Relaxed surfaces of Ni2Fe2N (P4/mmm)

Miller indices refer to the conventional cell with roughly a = 3.8 Å, c = 3.7 Å. A slab's termination, or an adsorbate's site, needn't be the most stable one. Unless it was free, the lattice is the bulk crystal's, which may come from another functional.

A (100) slab (6 Fe, 3 N and 6 Ni atoms, net moment 21.1 μB), relaxed in r2SCAN with the first 7 atoms held:
15
Lattice="3.703 0 0 0 3.7717 0 0 0 23.5692" pbc="T T F"
Fe 1.852 1.886 5.743
Ni 0 0 6.029
Fe 1.852 0 7.67
Ni 0 1.886 7.739
N 1.852 1.886 7.695
Ni 0 0 9.592
Fe 1.852 1.886 9.592
Fe 1.852 0 11.503
Ni 0 1.886 11.468
N 1.852 1.886 11.475
Ni 0 0 13.354
Fe 1.852 1.886 13.381
Fe 1.852 0 15.11
Ni 0 1.886 15.118
N 1.852 1.886 15.347

A (100) slab with O added as an adsorbate (24 Fe, 12 N, 24 Ni and 1 O atoms, net moment 85 μB), relaxed in r2SCAN with the first 32 atoms held:
61
Lattice="0 7.5434 0 -7.4061 -3.7717 0 0 0 23.5692" pbc="T T F"
N -5.555 -1.886 5.723
N -5.555 1.886 5.723
N -1.852 1.886 5.723
N -1.852 5.658 5.723
Ni -3.703 -1.886 5.955
Fe -5.555 0 5.96
Fe -1.852 0 5.96
Ni -3.703 1.886 5.955
Ni 0 1.886 5.955
Fe -5.555 3.772 5.96
Fe -1.852 3.772 5.96
Ni 0 5.658 5.955
Fe -5.555 -1.886 7.689
Ni -3.703 0 7.717
Ni 0 0 7.717
Fe -5.555 1.886 7.689
Fe -1.852 1.886 7.689
Ni -3.703 3.772 7.717
Ni 0 3.772 7.717
Fe -1.852 5.658 7.689
N -5.555 -1.886 9.592
Ni -3.703 -1.886 9.592
Fe -5.555 0 9.592
Fe -1.852 0 9.592
N -5.555 1.886 9.592
Ni -3.703 1.886 9.592
N -1.852 1.886 9.592
Ni 0 1.886 9.592
Fe -5.555 3.772 9.592
Fe -1.852 3.772 9.592
N -1.852 5.658 9.592
Ni 0 5.658 9.592
Ni -3.703 0 11.447
Ni -3.703 3.772 11.447
Ni 0 3.786 11.434
Ni 0 7.529 11.434
Fe -5.518 -1.886 11.468
Fe -5.624 1.886 11.5
Fe -1.888 1.886 11.468
Fe -1.783 5.658 11.5
Ni 0 1.886 13.114
Ni -3.706 1.886 13.281
Ni -3.7 5.658 13.281
N -5.562 -1.886 13.364
Fe -5.565 -0.002 13.396
Fe -1.841 0.002 13.396
N -5.573 1.886 13.411
N -1.844 1.886 13.364
Fe -5.565 3.773 13.396
Fe -1.841 3.77 13.396
N -1.833 5.658 13.411
Ni 0 5.658 13.595
Ni -3.703 0 15.025
Ni -3.703 3.772 15.025
Ni 0 0.159 15.052
Ni 0 3.613 15.052
Fe -5.208 1.886 15.318
Fe -2.198 5.658 15.318
Fe -5.365 -1.886 15.36
Fe -2.041 1.886 15.36
O 0 1.886 15.912

A (100) slab with O added as an adsorbate (24 Fe, 12 N, 24 Ni and 1 O atoms, net moment 85.5 μB), relaxed in r2SCAN with the first 32 atoms held:
61
Lattice="0 7.5434 0 -7.4061 -3.7717 0 0 0 23.5692" pbc="T T F"
N -5.555 -1.886 5.723
N -5.555 1.886 5.723
N -1.852 1.886 5.723
N -1.852 5.658 5.723
Ni -3.703 -1.886 5.955
Fe -5.555 0 5.96
Fe -1.852 0 5.96
Ni -3.703 1.886 5.955
Ni 0 1.886 5.955
Fe -5.555 3.772 5.96
Fe -1.852 3.772 5.96
Ni 0 5.658 5.955
Fe -5.555 -1.886 7.689
Ni -3.703 0 7.717
Ni 0 0 7.717
Fe -5.555 1.886 7.689
Fe -1.852 1.886 7.689
Ni -3.703 3.772 7.717
Ni 0 3.772 7.717
Fe -1.852 5.658 7.689
N -5.555 -1.886 9.592
Ni -3.703 -1.886 9.592
Fe -5.555 0 9.592
Fe -1.852 0 9.592
N -5.555 1.886 9.592
Ni -3.703 1.886 9.592
N -1.852 1.886 9.592
Ni 0 1.886 9.592
Fe -5.555 3.772 9.592
Fe -1.852 3.772 9.592
N -1.852 5.658 9.592
Ni 0 5.658 9.592
Ni -3.724 0 11.436
Ni -7.385 3.772 11.436
Fe -5.555 -1.886 11.484
Ni -7.395 0 11.463
Fe -5.555 1.886 11.484
Fe -1.852 1.963 11.482
Ni -3.714 3.772 11.463
Fe -1.852 5.581 11.482
Fe -1.852 0 13.08
Ni -3.702 1.887 13.327
Ni -0.001 1.887 13.327
Ni -3.702 5.657 13.327
Ni -0.001 5.657 13.327
N -5.555 -1.886 13.37
N -5.555 1.886 13.37
N -1.852 1.876 13.397
Fe -1.852 3.772 13.388
N -1.852 5.667 13.397
Fe -5.529 0 13.455
Fe -5.58 3.772 13.455
Ni -3.731 0 15.113
Ni -7.378 3.772 15.113
Ni -3.689 3.772 15.052
Ni -0.014 3.772 15.052
Fe -5.555 -1.886 15.316
Fe -5.555 1.886 15.316
Fe -1.852 2.043 15.366
Fe -1.852 5.5 15.366
O -1.852 0 15.718

A (100) slab (24 Fe, 12 N and 24 Ni atoms, net moment 84.4 μB), relaxed in r2SCAN with the first 32 atoms held:
60
Lattice="0 7.5434 0 -7.4061 -3.7717 0 0 0 23.5692" pbc="T T F"
N -5.555 -1.886 5.723
N -5.555 1.886 5.723
N -1.852 1.886 5.723
N -1.852 5.658 5.723
Ni -3.703 -1.886 5.955
Fe -5.555 0 5.96
Fe -1.852 0 5.96
Ni -3.703 1.886 5.955
Ni 0 1.886 5.955
Fe -5.555 3.772 5.96
Fe -1.852 3.772 5.96
Ni 0 5.658 5.955
Fe -5.555 -1.886 7.689
Ni -3.703 0 7.717
Ni 0 0 7.717
Fe -5.555 1.886 7.689
Fe -1.852 1.886 7.689
Ni -3.703 3.772 7.717
Ni 0 3.772 7.717
Fe -1.852 5.658 7.689
N -5.555 -1.886 9.592
Ni -3.703 -1.886 9.592
Fe -5.555 0 9.592
Fe -1.852 0 9.592
N -5.555 1.886 9.592
Ni -3.703 1.886 9.592
N -1.852 1.886 9.592
Ni 0 1.886 9.592
Fe -5.555 3.772 9.592
Fe -1.852 3.772 9.592
N -1.852 5.658 9.592
Ni 0 5.658 9.592
Ni -3.703 0 11.441
Ni -3.703 3.772 11.441
Fe -5.581 -1.886 11.483
Ni 0 0 11.455
Fe -5.58 1.886 11.483
Fe -1.825 1.886 11.483
Ni 0 3.772 11.455
Fe -1.826 5.658 11.483
Ni -3.704 -1.886 13.263
Ni -3.703 1.886 13.263
N -5.56 -1.886 13.379
Fe -5.574 0 13.406
Fe -1.832 0 13.406
N -5.559 1.886 13.38
N -1.846 1.886 13.379
Ni 0 1.886 13.369
Fe -5.574 3.771 13.406
Fe -1.832 3.772 13.406
N -1.847 5.658 13.38
Ni 0 5.658 13.372
Ni -3.703 0 15.014
Ni -3.703 3.772 15.014
Ni 0 3.774 15.034
Ni 0 7.541 15.034
Fe -5.328 -1.886 15.317
Fe -5.332 1.886 15.319
Fe -2.078 1.886 15.317
Fe -2.074 5.658 15.319
